Relaxed structures from a DFT study of these cases:
- bulk polar (Pca21) Hf0.5Zr0.5O2; ordered alloy, stress-free
- bulk rock-salt TaN; stress-free
- a shorted capacitor of polar (Pca21) Hf0.5Zr0.5O2 (001) between Ta-ended TaN(111) electrodes; 8 cation planes thick, ordered alloy, rock-salt TaN strained to fit the film, abrupt single-domain model

They can include metastable forms, forms that only their symmetry keeps from distorting, and reference structures, such as a clean host or a free molecule. Many lattices were held, and may come from another functional. Learned potentials proposed many of the starting structures, and made any amorphous part.

A periodic stack of film and electrode (24 Hf, 30 N, 96 O, 40 Ta and 24 Zr atoms), relaxed in r2SCAN+rVV10 with its third lattice vector free:
214
Lattice="5.2453 0 0 0.0046 15.1053 0 1.6718 1.3668 31.057" pbc="T T T"
Hf 5.13 4.925 0.005
Zr 2.578 7.524 0.025
Hf 5.225 10.062 0.076
O 0.839 1.577 0.708
O 0.851 6.591 0.668
O 3.485 10.926 0.728
O 3.509 0.971 0.752
O 3.455 5.891 0.774
O 0.854 11.691 0.79
O 1.431 3.969 1.128
O 4.149 8.541 1.112
O 1.491 9.014 1.079
O 4.08 13.597 1.063
O 1.46 14.08 1.064
O 4.091 3.547 1.189
Hf 0.223 2.574 2.489
Zr 2.845 4.889 2.519
Hf 0.234 7.584 2.477
Zr 2.867 9.997 2.494
Hf 0.229 12.694 2.472
Zr 2.85 15.009 2.461
O 1.994 6.635 3.145
O 4.62 0.88 3.188
O 1.99 1.606 3.163
O 4.628 5.909 3.192
O 4.635 10.972 3.172
O 1.984 11.683 3.179
O 3.926 3.536 3.736
O 1.269 3.946 3.718
O 3.927 8.586 3.689
O 1.271 8.984 3.679
O 3.913 13.628 3.684
O 1.28 14.043 3.691
Zr 2.513 2.558 5.03
Hf 5.139 4.909 5.024
Zr 2.521 7.603 5.003
Hf 5.147 9.951 4.996
Zr 2.517 12.641 5.014
Hf 5.137 14.987 5.005
O 3.367 5.874 5.648
O 3.376 10.908 5.64
O 3.368 0.835 5.66
O 0.734 1.589 5.683
O 0.747 6.627 5.675
O 0.745 11.659 5.68
O 4.09 8.57 6.239
O 1.445 8.99 6.235
O 4.088 13.6 6.241
O 1.439 14.025 6.241
O 4.081 3.534 6.261
O 1.438 3.953 6.252
Hf 5.477 2.583 7.536
Zr 2.853 4.928 7.543
Hf 5.484 7.627 7.527
Zr 2.86 9.96 7.535
Hf 5.481 12.651 7.529
Zr 2.858 14.986 7.541
O 4.634 0.86 8.189
O 2.012 1.626 8.156
O 4.641 5.902 8.179
O 2.009 6.667 8.164
O 4.637 10.929 8.182
O 2.014 11.699 8.15
O 3.938 3.545 8.778
O 1.293 3.962 8.774
O 3.941 8.573 8.778
O 1.293 9.003 8.781
O 3.94 13.605 8.777
O 1.296 14.03 8.775
Hf 5.144 4.92 10.045
Hf 5.142 14.971 10.049
Zr 2.525 2.568 10.052
Zr 2.514 7.623 10.066
Hf 5.127 9.945 10.062
Zr 2.513 12.632 10.063
O 3.363 0.824 10.673
O 0.732 1.604 10.68
O 3.359 5.87 10.662
O 0.735 6.645 10.704
O 3.343 10.884 10.662
O 0.713 11.686 10.671
O 4.086 3.538 11.295
O 1.442 3.959 11.286
O 4.064 8.563 11.322
O 1.424 9.003 11.32
O 4.077 13.596 11.304
O 1.428 14.03 11.306
Hf 5.493 2.582 12.542
Zr 2.86 4.933 12.561
Hf 5.487 7.639 12.582
Zr 2.852 9.963 12.613
Hf 5.477 12.636 12.572
Zr 2.874 14.967 12.574
O 2.041 1.636 13.144
O 4.675 10.868 13.144
O 2.041 11.748 13.111
O 4.664 0.85 13.196
O 4.661 5.881 13.181
O 2.023 6.672 13.19
O 3.966 3.539 13.815
O 1.313 3.954 13.802
O 3.953 13.587 13.833
O 1.314 14.041 13.841
O 3.954 8.538 13.867
O 1.294 9.004 13.866
Zr 2.561 2.536 15.029
Hf 5.15 4.926 15.043
Zr 2.502 7.598 15.123
Hf 5.069 9.93 15.109
Zr 2.455 12.651 15.098
Hf 5.133 14.972 15.08
O 3.251 10.838 15.48
O 3.38 0.821 15.646
O 5.895 11.715 15.553
O 6.044 1.58 15.693
O 3.392 5.87 15.668
O 5.962 6.644 15.706
O 1.455 3.959 16.325
O 4.118 3.546 16.391
O 1.323 9.004 16.407
O 4.006 13.577 16.354
O 1.324 14.089 16.446
O 3.949 8.525 16.483
Hf 5.615 2.6 17.517
Hf 5.403 12.636 17.547
Zr 2.886 4.81 17.587
Hf 5.517 7.676 17.629
Zr 2.72 10.04 17.57
Zr 2.95 14.842 17.678
O 4.642 10.752 17.854
O 2.077 11.997 17.868
O 4.291 1.233 18.139
O 1.804 6.409 18.111
O 1.716 1.275 18.492
O 4.465 6.116 18.599
Ta 4.577 10.681 19.888
Ta 1.943 12.122 19.934
Ta 4.301 1.592 20.114
Ta 1.711 3.074 20.064
Ta 1.814 6.115 20.127
Ta 4.305 4.624 20.186
Ta 4.296 7.577 20.283
Ta 1.822 9.135 20.257
Ta 4.362 13.622 20.265
Ta 1.682 15.197 20.253
N 5.222 9.176 21.328
N 5.393 12.075 21.303
N 5.213 3.069 21.38
N 5.365 6.077 21.371
N 5.18 15.229 21.446
N 2.584 10.683 21.52
N 2.535 1.6 21.579
N 2.51 4.543 21.554
N 2.486 7.593 21.624
N 2.517 13.692 21.55
Ta 3.524 6.086 22.71
Ta 3.569 9.142 22.748
Ta 3.592 12.16 22.741
Ta 5.895 1.607 22.844
Ta 5.879 4.548 22.803
Ta 5.889 7.631 22.757
Ta 5.907 10.654 22.758
Ta 5.897 13.617 22.751
Ta 3.538 15.193 22.819
Ta 3.574 3.054 22.861
N 1.693 6.109 23.899
N 1.699 9.129 23.899
N 1.726 12.158 23.916
N 1.708 3.09 23.985
N 1.681 15.161 23.959
N 4.147 4.634 24.242
N 4.154 7.609 24.197
N 4.148 10.634 24.203
N 4.149 13.654 24.23
N 4.146 1.554 24.337
Ta 2.289 1.576 25.448
Ta 5.186 3.127 25.439
Ta 2.3 4.635 25.397
Ta 5.223 6.132 25.391
Ta 2.309 7.623 25.356
Ta 5.219 9.129 25.373
Ta 2.297 10.645 25.359
Ta 5.215 12.144 25.387
Ta 2.305 13.66 25.407
Ta 5.211 15.128 25.426
N 3.317 3.138 26.809
N 3.306 6.127 26.804
N 3.323 9.132 26.775
N 3.284 12.137 26.793
N 3.3 15.116 26.826
N 5.899 1.563 26.913
N 5.928 4.642 26.915
N 5.913 7.597 26.871
N 5.9 10.659 26.865
N 5.893 13.621 26.907
Ta 2.449 1.575 28.222
Ta 2.436 4.591 28.23
Ta 5.006 6.147 28.221
Ta 2.449 7.652 28.181
Ta 5.078 9.112 28.184
Ta 2.42 10.611 28.173
Ta 4.976 12.116 28.205
Ta 2.385 13.657 28.248
Ta 5.078 3.127 28.254
Ta 5.053 15.146 28.268
O 6.005 7.597 29.486
O 5.903 10.64 29.478
O 3.174 12.108 29.538
O 5.852 13.513 29.533
O 5.911 4.798 29.606
O 3.178 6.12 29.551
Zr 4.193 3.852 31.018
Zr 4.223 13.965 30.985
Hf 6.819 16.444 31.017

A periodic stack of film and electrode (24 Hf, 30 N, 95 O, 40 Ta and 24 Zr atoms), relaxed in r2SCAN+rVV10 with its third lattice vector free:
213
Lattice="5.2453 0 0 0.0046 15.1053 0 1.7504 1.3172 31.0293" pbc="T T T"
Hf 5.137 4.925 0
Zr 2.584 7.524 0.015
Hf 5.236 10.058 0.074
O 3.52 0.969 0.749
O 0.849 1.572 0.709
O 0.858 6.588 0.665
O 3.494 10.923 0.728
O 3.46 5.888 0.767
O 0.865 11.686 0.793
O 1.439 3.965 1.124
O 4.157 8.538 1.109
O 1.498 9.012 1.079
O 4.089 13.594 1.062
O 1.471 14.076 1.062
O 4.1 3.545 1.186
Hf 0.23 2.572 2.485
Zr 2.852 4.889 2.513
Hf 0.241 7.583 2.471
Zr 2.873 9.994 2.491
Hf 0.236 12.691 2.47
Zr 2.858 15.006 2.457
O 2.001 6.633 3.142
O 4.627 0.879 3.188
O 1.998 1.602 3.161
O 4.635 5.907 3.186
O 4.641 10.971 3.173
O 1.991 11.679 3.182
O 3.932 3.534 3.731
O 1.276 3.943 3.712
O 3.933 8.585 3.685
O 1.278 8.981 3.677
O 3.92 13.627 3.684
O 1.288 14.04 3.691
Zr 2.521 2.554 5.024
Hf 5.147 4.907 5.017
Zr 2.528 7.602 4.998
Hf 5.155 9.95 4.993
Zr 2.523 12.639 5.013
Hf 5.144 14.983 5.003
O 3.374 5.872 5.642
O 3.385 10.909 5.641
O 3.377 0.834 5.663
O 0.742 1.584 5.681
O 0.754 6.626 5.67
O 0.754 11.657 5.683
O 1.446 3.949 6.244
O 4.098 8.57 6.234
O 1.453 8.989 6.231
O 4.096 13.598 6.245
O 1.447 14.023 6.242
O 4.09 3.532 6.254
Hf 5.483 2.578 7.53
Zr 2.86 4.926 7.534
Hf 5.491 7.625 7.52
Zr 2.867 9.96 7.531
Hf 5.491 12.65 7.531
Zr 2.868 14.981 7.542
O 4.637 0.86 8.199
O 2.018 1.619 8.154
O 4.649 5.9 8.17
O 2.017 6.666 8.155
O 4.645 10.93 8.183
O 2.022 11.697 8.156
O 3.944 3.543 8.768
O 1.298 3.957 8.764
O 3.948 8.574 8.772
O 1.3 9.002 8.776
O 3.949 13.602 8.787
O 1.304 14.028 8.782
Zr 2.537 2.56 10.041
Hf 5.152 4.92 10.033
Zr 2.522 7.621 10.056
Hf 5.136 9.945 10.057
Zr 2.519 12.632 10.072
Hf 5.148 14.963 10.058
O 3.364 5.865 10.647
O 3.378 0.826 10.697
O 0.744 1.595 10.676
O 0.743 6.645 10.691
O 3.352 10.884 10.663
O 0.722 11.685 10.678
O 4.095 3.536 11.281
O 1.453 3.95 11.269
O 4.073 8.561 11.313
O 1.434 9.002 11.312
O 4.085 13.593 11.323
O 1.438 14.029 11.32
Hf 5.494 2.569 12.521
Zr 2.863 4.929 12.542
Hf 5.499 7.641 12.569
Zr 2.864 9.96 12.61
Hf 5.491 12.629 12.585
Zr 2.887 14.957 12.597
O 4.671 5.877 13.149
O 4.688 10.86 13.142
O 2.057 11.746 13.117
O 4.679 0.846 13.222
O 2.036 1.622 13.155
O 2.031 6.666 13.172
O 3.97 3.532 13.798
O 1.311 3.933 13.776
O 3.968 8.531 13.857
O 1.309 9 13.857
O 3.972 13.572 13.864
O 1.326 14.036 13.859
Zr 2.569 2.541 15.006
Hf 5.157 4.945 15.01
Zr 2.52 7.583 15.112
Hf 5.086 9.911 15.109
Zr 2.465 12.631 15.116
Hf 5.135 14.945 15.107
O 3.265 10.821 15.479
O 5.895 11.711 15.547
O 3.383 0.812 15.606
O 3.387 5.849 15.631
O 5.967 6.649 15.682
O 6.11 1.523 15.791
O 1.446 3.979 16.267
O 4.141 3.556 16.367
O 1.343 8.988 16.396
O 3.992 13.578 16.411
O 3.971 8.498 16.47
O 1.324 14.061 16.455
Hf 5.616 2.634 17.465
Zr 2.878 4.747 17.584
Hf 5.546 7.648 17.622
Zr 2.751 9.996 17.561
Hf 5.409 12.609 17.557
Zr 2.897 14.907 17.664
O 4.679 10.709 17.838
O 2.081 11.941 17.863
O 4.376 1.145 17.997
O 1.833 6.381 18.096
O 4.487 6.075 18.565
Ta 4.623 10.595 19.875
Ta 2.002 12.019 19.921
Ta 4.331 1.565 19.959
Ta 1.795 3.091 20.042
Ta 1.875 6.093 20.114
Ta 4.388 4.583 20.15
Ta 1.878 9.066 20.242
Ta 4.356 7.524 20.271
Ta 4.438 13.518 20.28
Ta 1.816 15.116 20.361
N 5.272 2.996 21.295
N 5.292 9.11 21.326
N 5.453 11.98 21.298
N 5.208 15.208 21.311
N 5.427 6.04 21.362
N 2.622 1.604 21.514
N 2.59 4.523 21.541
N 2.672 10.607 21.505
N 2.603 13.553 21.505
N 2.568 7.546 21.628
Ta 5.968 1.532 22.736
Ta 3.605 6.036 22.714
Ta 3.656 9.083 22.749
Ta 3.651 12.133 22.704
Ta 5.974 13.579 22.706
Ta 3.583 15.14 22.716
Ta 3.647 3.013 22.798
Ta 5.948 4.481 22.752
Ta 5.974 7.58 22.764
Ta 6.004 10.587 22.755
N 1.771 3.015 23.939
N 1.771 6.033 23.883
N 1.793 9.079 23.895
N 1.792 12.126 23.895
N 1.753 15.124 23.916
N 4.272 1.486 24.242
N 4.235 4.548 24.218
N 4.239 7.549 24.202
N 4.237 10.62 24.168
N 4.252 13.639 24.179
Ta 2.394 7.569 25.328
Ta 5.291 9.105 25.338
Ta 2.388 10.604 25.34
Ta 2.403 1.524 25.405
Ta 5.293 3.066 25.426
Ta 2.38 4.562 25.368
Ta 5.308 6.051 25.368
Ta 5.301 12.111 25.368
Ta 2.413 13.631 25.38
Ta 5.323 15.076 25.409
N 3.408 9.089 26.748
N 3.418 3.076 26.783
N 3.388 6.066 26.773
N 6.002 7.548 26.831
N 5.992 10.614 26.837
N 3.382 12.093 26.766
N 3.411 15.07 26.803
N 6.002 1.512 26.885
N 6.017 4.587 26.895
N 5.995 13.572 26.886
Ta 2.537 7.601 28.15
Ta 2.509 10.562 28.149
Ta 2.553 1.525 28.195
Ta 5.178 3.07 28.23
Ta 2.53 4.537 28.203
Ta 5.094 6.094 28.191
Ta 5.166 9.061 28.155
Ta 5.072 12.069 28.181
Ta 2.486 13.611 28.224
Ta 5.156 15.096 28.239
O 3.268 6.069 29.521
O 6.094 7.543 29.452
O 5.99 10.59 29.45
O 3.269 12.058 29.515
O 5.952 13.467 29.512
O 6.002 4.743 29.577
Zr 4.28 3.802 30.991
Zr 4.31 13.909 30.952
Hf 6.91 16.39 30.991
